Relaxed structures from a DFT study of V on Ru's site at the prismatic ⟨a⟩ edge dislocation in Ru (P63/mmc)

They can include metastable forms and reference structures, such as a clean host or a free molecule. Learned potentials proposed many of the starting structures, and made any amorphous part.

The defect in the dipole's cell (Ru647V), relaxed in PBEsol with the first 426 atoms held:
648
Lattice="36.5623 0 0 1.2785 27.9945 0 0 0 8.4954" pbc="T T T"
Ru 19.19 1.385 0.001
Ru 33.139 1.44 0.001
Ru 16.396 1.511 0.001
Ru 13.59 1.647 0.001
Ru 35.95 1.571 0.001
Ru 2.203 1.706 0.001
Ru 5.069 1.844 0.001
Ru 10.767 1.772 0.001
Ru 7.897 1.909 0.001
Ru 26.142 3.534 0.001
Ru 20.654 3.629 0.001
Ru 23.401 3.554 0.001
Ru 28.887 3.576 0.001
Ru 17.89 3.741 0.001
Ru 31.65 3.666 0.001
Ru 34.426 3.784 0.001
Ru 0.657 3.914 0.001
Ru 15.121 3.865 0.001
Ru 12.313 3.998 0.001
Ru 3.474 4.056 0.001
Ru 9.509 4.143 0.001
Ru 6.395 4.243 0.001
Ru 22.066 5.915 0.001
Ru 24.777 5.869 0.001
Ru 27.488 5.876 0.001
Ru 30.207 5.932 0.001
Ru 19.352 6 0.001
Ru 32.933 6.026 0.001
Ru 16.627 6.112 0.001
Ru 35.669 6.143 0.001
Ru 13.882 6.231 0.001
Ru 1.887 6.271 0.001
Ru 4.671 6.44 0
Ru 8.126 6.424 0.002
Ru 11.076 6.373 0.001
Ru 23.445 8.224 0.001
Ru 26.122 8.202 0.002
Ru 28.802 8.229 0.001
Ru 20.774 8.295 0.001
Ru 31.477 8.304 0.001
Ru 18.115 8.397 0.001
Ru 34.137 8.417 0.001
Ru 15.479 8.521 0.001
Ru 36.764 8.554 0.001
Ru 2.775 8.739 0.001
Ru 12.884 8.674 0.001
Ru 5.314 8.927 0
Ru 10.343 8.872 0.001
Ru 7.816 8.973 0
Ru 22.142 10.601 0.001
Ru 19.509 10.702 0.001
Ru 32.725 10.705 0.001
Ru 16.89 10.828 0.001
Ru 35.343 10.842 0.001
Ru 1.378 11.002 0.001
Ru 14.286 10.968 0.001
Ru 11.699 11.111 0
Ru 3.963 11.15 0
Ru 9.12 11.232 0
Ru 6.54 11.268 0
Ru 18.256 13.143 0.001
Ru 15.657 13.281 0.001
Ru 36.562 13.297 0.001
Ru 2.6 13.446 0.001
Ru 13.059 13.422 0.001
Ru 10.453 13.534 0
Ru 5.211 13.555 0
Ru 7.834 13.588 0
Ru 17.01 15.596 0.001
Ru 1.245 15.732 0.001
Ru 14.404 15.726 0.001
Ru 3.868 15.844 0.001
Ru 11.784 15.834 0.001
Ru 6.508 15.903 0
Ru 9.151 15.898 0
Ru 15.769 18.034 0.001
Ru 2.503 18.141 0.001
Ru 13.133 18.141 0.001
Ru 5.159 18.216 0.001
Ru 7.822 18.243 0
Ru 10.483 18.217 0.001
Ru 14.523 20.439 0.001
Ru 3.776 20.514 0.001
Ru 11.845 20.524 0.001
Ru 6.469 20.566 0.001
Ru 9.158 20.57 0.001
Ru 15.982 22.708 0.001
Ru 2.343 22.786 0.001
Ru 13.249 22.813 0.001
Ru 5.077 22.868 0.001
Ru 7.804 22.904 0.001
Ru 10.526 22.884 0.001
Ru 17.467 24.945 0.001
Ru 37.432 25.022 0.001
Ru 3.651 25.136 0.001
Ru 14.694 25.067 0.001
Ru 6.417 25.216 0.001
Ru 9.171 25.229 0.001
Ru 11.925 25.176 0.001
Ru 18.981 27.157 0.001
Ru 35.924 27.229 0.001
Ru 16.175 27.292 0.001
Ru 2.173 27.36 0.001
Ru 13.38 27.418 0.001
Ru 4.981 27.483 0.001
Ru 10.567 27.534 0.001
Ru 7.786 27.562 0.001
Ru 17.763 0.703 2.125
Ru 14.957 0.839 2.125
Ru 34.579 0.771 2.125
Ru 0.827 0.902 2.125
Ru 3.659 1.037 2.125
Ru 12.157 0.965 2.125
Ru 6.496 1.134 2.125
Ru 9.307 1.102 2.125
Ru 22.014 2.82 2.125
Ru 24.768 2.768 2.125
Ru 27.522 2.782 2.125
Ru 19.245 2.928 2.125
Ru 30.288 2.863 2.125
Ru 16.472 3.05 2.125
Ru 33.07 2.978 2.125
Ru 35.86 3.106 2.125
Ru 2.108 3.243 2.125
Ru 13.678 3.187 2.125
Ru 10.872 3.315 2.124
Ru 4.968 3.399 2.125
Ru 7.934 3.515 2.124
Ru 23.413 5.112 2.125
Ru 26.134 5.093 2.125
Ru 28.861 5.13 2.125
Ru 20.689 5.183 2.125
Ru 31.595 5.213 2.125
Ru 17.957 5.288 2.125
Ru 34.339 5.323 2.125
Ru 0.541 5.446 2.125
Ru 15.217 5.404 2.125
Ru 12.43 5.527 2.125
Ru 3.346 5.568 2.125
Ru 6.318 5.638 2.125
Ru 9.603 5.611 2.124
Ru 24.779 7.427 2.125
Ru 27.469 7.432 2.125
Ru 22.092 7.472 2.125
Ru 30.161 7.484 2.125
Ru 19.414 7.556 2.125
Ru 32.845 7.577 2.125
Ru 16.748 7.666 2.125
Ru 35.508 7.695 2.125
Ru 1.57 7.84 2.125
Ru 14.112 7.795 2.125
Ru 4.108 8.04 2.125
Ru 6.596 8.019 2.122
Ru 11.534 7.96 2.124
Ru 9.025 8.075 2.125
Ru 23.453 9.779 2.125
Ru 20.803 9.855 2.125
Ru 31.433 9.858 2.125
Ru 18.169 9.961 2.125
Ru 34.069 9.974 2.125
Ru 15.552 10.085 2.125
Ru 36.681 10.11 2.125
Ru 12.957 10.219 2.124
Ru 2.706 10.267 2.124
Ru 5.28 10.43 2.124
Ru 10.38 10.374 2.124
Ru 7.823 10.495 2.124
Ru 19.533 12.269 2.125
Ru 16.926 12.399 2.125
Ru 35.298 12.409 2.125
Ru 14.328 12.541 2.125
Ru 1.331 12.571 2.125
Ru 3.927 12.704 2.124
Ru 11.735 12.678 2.124
Ru 6.529 12.803 2.124
Ru 9.135 12.777 2.124
Ru 15.679 14.852 2.125
Ru 2.579 14.997 2.124
Ru 13.073 14.981 2.124
Ru 5.198 15.096 2.124
Ru 7.83 15.126 2.124
Ru 10.457 15.081 2.124
Ru 17.046 17.167 2.125
Ru 1.212 17.295 2.125
Ru 14.427 17.294 2.125
Ru 3.847 17.399 2.124
Ru 11.796 17.395 2.124
Ru 6.497 17.454 2.124
Ru 9.149 17.451 2.124
Ru 15.822 19.598 2.125
Ru 2.46 19.695 2.125
Ru 13.163 19.7 2.124
Ru 5.136 19.769 2.124
Ru 7.815 19.795 2.124
Ru 10.493 19.772 2.124
Ru 14.585 21.995 2.125
Ru 3.73 22.066 2.125
Ru 6.45 22.121 2.124
Ru 9.16 22.127 2.124
Ru 11.872 22.081 2.124
Ru 2.289 24.333 2.125
Ru 16.049 24.255 2.125
Ru 5.052 24.422 2.124
Ru 10.537 24.442 2.125
Ru 13.284 24.367 2.125
Ru 7.796 24.463 2.124
Ru 17.544 26.485 2.125
Ru 14.748 26.611 2.125
Ru 37.363 26.559 2.125
Ru 3.606 26.682 2.125
Ru 11.949 26.733 2.125
Ru 6.4 26.777 2.125
Ru 9.174 26.795 2.124
Ru 19.19 1.385 4.249
Ru 33.139 1.44 4.249
Ru 16.396 1.511 4.249
Ru 13.59 1.647 4.249
Ru 35.95 1.571 4.249
Ru 2.203 1.706 4.249
Ru 5.069 1.844 4.248
Ru 10.767 1.772 4.249
Ru 7.897 1.909 4.248
Ru 26.142 3.534 4.249
Ru 20.654 3.629 4.249
Ru 23.401 3.554 4.249
Ru 28.887 3.576 4.249
Ru 17.89 3.741 4.249
Ru 31.65 3.666 4.249
Ru 34.426 3.784 4.249
Ru 0.657 3.914 4.249
Ru 15.121 3.864 4.249
Ru 12.313 3.998 4.249
Ru 3.474 4.056 4.248
Ru 9.509 4.143 4.249
Ru 6.395 4.243 4.249
Ru 22.066 5.915 4.249
Ru 24.777 5.869 4.249
Ru 27.488 5.876 4.249
Ru 30.207 5.932 4.249
Ru 19.352 6 4.249
Ru 32.933 6.026 4.249
Ru 16.627 6.112 4.249
Ru 35.669 6.143 4.249
Ru 13.882 6.231 4.248
Ru 1.887 6.271 4.248
Ru 4.671 6.439 4.248
Ru 8.126 6.424 4.25
Ru 11.076 6.373 4.249
Ru 23.445 8.224 4.249
Ru 26.122 8.202 4.249
Ru 28.802 8.229 4.249
Ru 20.774 8.295 4.249
Ru 31.477 8.304 4.249
Ru 18.115 8.397 4.249
Ru 34.137 8.417 4.249
Ru 15.479 8.521 4.249
Ru 36.764 8.554 4.249
Ru 2.775 8.739 4.248
Ru 12.884 8.674 4.248
Ru 5.314 8.927 4.248
Ru 10.343 8.872 4.249
Ru 7.816 8.973 4.247
Ru 22.142 10.601 4.249
Ru 19.509 10.702 4.249
Ru 32.725 10.705 4.249
Ru 16.89 10.828 4.249
Ru 35.343 10.842 4.249
Ru 1.378 11.002 4.248
Ru 14.286 10.968 4.249
Ru 11.699 11.111 4.248
Ru 3.963 11.15 4.248
Ru 9.12 11.232 4.248
Ru 6.54 11.268 4.248
Ru 18.256 13.143 4.249
Ru 15.657 13.281 4.249
Ru 36.562 13.297 4.249
Ru 2.6 13.446 4.248
Ru 13.059 13.422 4.248
Ru 10.453 13.534 4.248
Ru 5.211 13.555 4.248
Ru 7.834 13.588 4.248
Ru 17.01 15.596 4.249
Ru 1.245 15.732 4.248
Ru 14.404 15.726 4.248
Ru 3.868 15.844 4.248
Ru 11.784 15.834 4.248
Ru 6.508 15.903 4.248
Ru 9.151 15.898 4.248
Ru 15.769 18.034 4.249
Ru 2.503 18.141 4.248
Ru 13.133 18.141 4.248
Ru 5.159 18.216 4.248
Ru 7.822 18.243 4.248
Ru 10.483 18.217 4.248
Ru 14.523 20.439 4.248
Ru 3.776 20.514 4.248
Ru 11.845 20.524 4.248
Ru 6.469 20.566 4.248
Ru 9.158 20.57 4.248
Ru 15.982 22.708 4.249
Ru 2.343 22.786 4.249
Ru 13.249 22.813 4.248
Ru 5.077 22.868 4.248
Ru 7.804 22.904 4.248
Ru 10.526 22.884 4.248
Ru 17.467 24.945 4.249
Ru 37.432 25.022 4.249
Ru 3.651 25.136 4.249
Ru 14.694 25.067 4.249
Ru 6.417 25.216 4.248
Ru 9.171 25.229 4.248
Ru 11.925 25.176 4.248
Ru 18.981 27.157 4.249
Ru 35.924 27.229 4.249
Ru 16.175 27.292 4.249
Ru 2.173 27.36 4.249
Ru 13.38 27.418 4.249
Ru 4.981 27.483 4.249
Ru 10.567 27.534 4.248
Ru 7.786 27.562 4.248
Ru 17.763 0.703 6.373
Ru 14.957 0.839 6.372
Ru 34.579 0.771 6.373
Ru 0.827 0.902 6.372
Ru 3.659 1.037 6.372
Ru 12.157 0.965 6.373
Ru 6.496 1.134 6.372
Ru 9.307 1.102 6.372
Ru 22.014 2.82 6.373
Ru 24.768 2.768 6.373
Ru 27.522 2.782 6.373
Ru 19.245 2.928 6.373
Ru 30.288 2.863 6.373
Ru 16.472 3.05 6.373
Ru 33.07 2.978 6.373
Ru 35.86 3.106 6.372
Ru 2.108 3.243 6.372
Ru 13.678 3.187 6.373
Ru 10.872 3.315 6.372
Ru 4.968 3.399 6.372
Ru 7.934 3.515 6.372
Ru 23.413 5.112 6.373
Ru 26.134 5.093 6.373
Ru 28.861 5.13 6.373
Ru 20.689 5.183 6.373
Ru 31.595 5.213 6.373
Ru 17.957 5.288 6.373
Ru 34.339 5.323 6.372
Ru 0.541 5.446 6.372
Ru 15.217 5.404 6.373
Ru 12.43 5.527 6.373
Ru 3.346 5.568 6.373
Ru 6.318 5.638 6.373
Ru 9.602 5.611 6.372
Ru 24.779 7.427 6.373
Ru 27.469 7.432 6.373
Ru 22.092 7.472 6.373
Ru 30.161 7.484 6.373
Ru 19.414 7.556 6.373
Ru 32.845 7.577 6.372
Ru 16.748 7.666 6.373
Ru 35.508 7.695 6.373
Ru 1.57 7.84 6.373
Ru 14.112 7.795 6.372
Ru 4.108 8.04 6.372
Ru 6.596 8.019 6.37
Ru 11.534 7.96 6.372
Ru 9.025 8.075 6.372
Ru 23.453 9.779 6.373
Ru 20.803 9.855 6.373
Ru 31.433 9.858 6.373
Ru 18.169 9.961 6.373
Ru 34.069 9.974 6.373
Ru 15.552 10.085 6.372
Ru 36.681 10.11 6.372
Ru 12.957 10.219 6.372
Ru 2.706 10.267 6.372
Ru 5.28 10.43 6.371
Ru 10.38 10.374 6.372
Ru 7.823 10.495 6.371
Ru 19.533 12.269 6.373
Ru 16.926 12.399 6.372
Ru 35.298 12.409 6.372
Ru 14.328 12.541 6.372
Ru 1.331 12.571 6.372
Ru 3.927 12.704 6.372
Ru 11.735 12.678 6.372
Ru 6.529 12.803 6.371
Ru 9.135 12.777 6.371
Ru 15.679 14.852 6.372
Ru 2.579 14.997 6.372
Ru 13.073 14.981 6.372
Ru 5.198 15.096 6.371
Ru 7.83 15.126 6.372
Ru 10.457 15.081 6.371
Ru 17.046 17.167 6.372
Ru 1.212 17.295 6.372
Ru 14.427 17.294 6.372
Ru 3.847 17.399 6.372
Ru 11.796 17.395 6.372
Ru 6.497 17.454 6.372
Ru 9.149 17.451 6.372
Ru 15.822 19.598 6.372
Ru 2.46 19.695 6.372
Ru 13.163 19.7 6.372
Ru 5.136 19.769 6.372
Ru 7.815 19.795 6.372
Ru 10.493 19.772 6.372
Ru 14.585 21.995 6.372
Ru 3.73 22.066 6.372
Ru 6.45 22.121 6.372
Ru 9.16 22.127 6.372
Ru 11.872 22.081 6.372
Ru 2.289 24.333 6.372
Ru 16.049 24.255 6.372
Ru 5.052 24.422 6.372
Ru 10.537 24.442 6.372
Ru 13.284 24.367 6.372
Ru 7.796 24.463 6.372
Ru 17.544 26.485 6.372
Ru 14.748 26.611 6.372
Ru 37.363 26.559 6.372
Ru 3.606 26.682 6.372
Ru 11.949 26.733 6.372
Ru 6.4 26.777 6.372
Ru 9.174 26.795 6.372
Ru 24.766 1.203 0.001
Ru 27.54 1.222 0.001
Ru 21.987 1.262 0.001
Ru 30.337 1.319 0.001
Ru 24.787 10.546 0.001
Ru 27.44 10.543 0.001
Ru 30.089 10.6 0.001
Ru 23.479 12.917 0.001
Ru 26.105 12.868 0.001
Ru 28.739 12.899 0.002
Ru 20.864 13.017 0.001
Ru 31.356 13.001 0.001
Ru 33.964 13.142 0.001
Ru 24.804 15.224 0.002
Ru 27.407 15.196 0.002
Ru 22.204 15.322 0.001
Ru 30.009 15.294 0.002
Ru 32.603 15.432 0.001
Ru 19.611 15.455 0.001
Ru 35.199 15.591 0.001
Ru 26.127 17.513 0.002
Ru 23.569 17.632 0.001
Ru 28.651 17.553 0.001
Ru 31.219 17.738 0.002
Ru 20.985 17.775 0.001
Ru 18.388 17.91 0.001
Ru 33.812 17.89 0.001
Ru 36.427 18.025 0.001
Ru 24.985 19.921 0.002
Ru 22.43 20.045 0.001
Ru 29.758 19.98 0.002
Ru 19.842 20.203 0.001
Ru 32.35 20.16 0.001
Ru 17.191 20.329 0.001
Ru 34.976 20.305 0.001
Ru 1.09 20.422 0.001
Ru 24.295 22.368 0.002
Ru 27.677 22.363 0.002
Ru 30.574 22.424 0.001
Ru 21.511 22.471 0.001
Ru 18.72 22.589 0.001
Ru 33.393 22.554 0.001
Ru 36.157 22.674 0.001
Ru 25.994 24.478 0.002
Ru 29.002 24.623 0.002
Ru 23.072 24.683 0.002
Ru 20.259 24.808 0.001
Ru 31.825 24.753 0.002
Ru 34.642 24.893 0.001
Ru 24.634 26.89 0.001
Ru 27.441 26.856 0.001
Ru 21.783 27.028 0.001
Ru 30.282 26.967 0.001
Ru 33.11 27.094 0.001
Ru 25.928 21.602 1.982
Ru 26.152 0.435 2.124
Ru 23.371 0.463 2.124
Ru 28.961 0.518 2.125
Ru 20.56 0.576 2.126
Ru 31.766 0.638 2.125
Ru 26.114 9.754 2.125
Ru 28.779 9.781 2.125
Ru 24.785 12.099 2.126
Ru 27.429 12.094 2.125
Ru 22.153 12.164 2.125
Ru 30.068 12.155 2.126
Ru 32.691 12.267 2.125
Ru 26.102 14.407 2.124
Ru 28.726 14.441 2.126
Ru 23.485 14.462 2.125
Ru 20.879 14.575 2.125
Ru 31.336 14.55 2.126
Ru 18.28 14.714 2.125
Ru 33.936 14.704 2.125
Ru 36.534 14.86 2.125
Ru 27.395 16.733 2.123
Ru 24.818 16.764 2.122
Ru 29.975 16.843 2.123
Ru 22.243 16.89 2.123
Ru 19.652 17.027 2.125
Ru 32.555 17.001 2.124
Ru 35.154 17.157 2.125
Ru 23.606 19.128 2.13
Ru 28.612 19.053 2.146
Ru 21.059 19.32 2.122
Ru 31.148 19.264 2.12
Ru 33.728 19.444 2.124
Ru 18.463 19.475 2.122
Ru 36.357 19.584 2.123
Ru 22.837 21.609 2.134
Ru 29.213 21.561 2.134
Ru 32.047 21.723 2.122
Ru 20.061 21.767 2.125
Ru 17.311 21.882 2.125
Ru 34.824 21.856 2.126
Ru 1.003 21.972 2.124
Ru 24.434 23.831 2.124
Ru 27.562 23.782 2.124
Ru 30.461 23.935 2.127
Ru 21.629 23.998 2.128
Ru 18.818 24.13 2.124
Ru 33.28 24.085 2.125
Ru 36.074 24.214 2.125
Ru 26.031 26.088 2.126
Ru 23.183 26.217 2.126
Ru 28.879 26.161 2.13
Ru 20.348 26.347 2.125
Ru 31.731 26.291 2.126
Ru 34.552 26.427 2.125
Ru 26.13 19.033 2.166
Ru 24.766 1.202 4.249
Ru 27.539 1.221 4.249
Ru 21.988 1.263 4.249
Ru 30.335 1.317 4.249
Ru 24.787 10.545 4.249
Ru 27.44 10.543 4.249
Ru 30.089 10.598 4.249
Ru 23.478 12.915 4.249
Ru 26.106 12.868 4.249
Ru 28.738 12.9 4.249
Ru 20.864 13.016 4.249
Ru 31.357 12.999 4.249
Ru 33.964 13.141 4.249
Ru 24.801 15.218 4.249
Ru 27.406 15.195 4.249
Ru 22.203 15.323 4.249
Ru 30.011 15.29 4.249
Ru 32.605 15.43 4.249
Ru 19.609 15.453 4.249
Ru 35.2 15.591 4.249
Ru 26.114 17.493 4.249
Ru 28.658 17.545 4.249
Ru 23.562 17.619 4.249
Ru 31.226 17.735 4.249
Ru 20.982 17.777 4.249
Ru 18.386 17.911 4.249
Ru 33.814 17.89 4.249
Ru 36.428 18.026 4.249
Ru 22.395 20.024 4.249
Ru 24.906 19.968 4.247
Ru 29.827 19.966 4.248
Ru 19.827 20.199 4.249
Ru 32.363 20.158 4.249
Ru 17.191 20.328 4.249
Ru 34.987 20.304 4.249
Ru 1.089 20.421 4.249
Ru 24.381 22.366 4.25
Ru 27.571 22.373 4.249
Ru 30.59 22.424 4.249
Ru 21.504 22.469 4.249
Ru 18.724 22.59 4.249
Ru 33.389 22.553 4.249
Ru 36.159 22.675 4.249
Ru 25.993 24.493 4.25
Ru 28.98 24.592 4.249
Ru 23.084 24.669 4.25
Ru 20.259 24.809 4.249
Ru 31.825 24.754 4.249
Ru 34.642 24.892 4.249
Ru 24.631 26.899 4.249
Ru 27.439 26.865 4.249
Ru 21.788 27.023 4.249
Ru 30.282 26.964 4.249
Ru 33.111 27.094 4.249
Ru 27.353 19.972 4.251
Ru 26.128 19.033 6.331
Ru 26.152 0.435 6.374
Ru 23.371 0.463 6.375
Ru 28.961 0.518 6.373
Ru 20.56 0.576 6.372
Ru 31.766 0.638 6.373
Ru 26.115 9.754 6.373
Ru 28.779 9.781 6.373
Ru 24.785 12.099 6.372
Ru 27.429 12.094 6.373
Ru 22.153 12.164 6.373
Ru 30.068 12.155 6.372
Ru 32.691 12.267 6.373
Ru 26.102 14.407 6.375
Ru 28.726 14.441 6.373
Ru 23.485 14.462 6.373
Ru 20.879 14.575 6.373
Ru 31.336 14.55 6.373
Ru 18.28 14.714 6.373
Ru 33.936 14.704 6.373
Ru 36.534 14.86 6.373
Ru 27.395 16.733 6.375
Ru 24.818 16.763 6.376
Ru 29.975 16.843 6.376
Ru 22.243 16.89 6.375
Ru 19.652 17.027 6.373
Ru 32.555 17.001 6.374
Ru 35.154 17.157 6.373
Ru 23.606 19.128 6.367
Ru 28.612 19.053 6.352
Ru 21.059 19.319 6.376
Ru 31.148 19.264 6.377
Ru 33.728 19.444 6.373
Ru 18.463 19.475 6.375
Ru 36.357 19.584 6.374
Ru 22.838 21.609 6.363
Ru 29.213 21.561 6.366
Ru 32.047 21.723 6.377
Ru 20.061 21.767 6.373
Ru 17.311 21.882 6.373
Ru 34.824 21.857 6.372
Ru 1.004 21.972 6.373
Ru 24.434 23.83 6.374
Ru 27.564 23.782 6.373
Ru 30.46 23.935 6.372
Ru 21.63 23.998 6.37
Ru 18.818 24.13 6.373
Ru 33.28 24.085 6.373
Ru 36.074 24.214 6.373
Ru 26.031 26.088 6.373
Ru 23.183 26.217 6.371
Ru 28.879 26.161 6.368
Ru 20.348 26.347 6.372
Ru 31.731 26.291 6.372
Ru 34.552 26.427 6.373
Ru 25.93 21.602 6.516
V 27.337 20.018 8.494
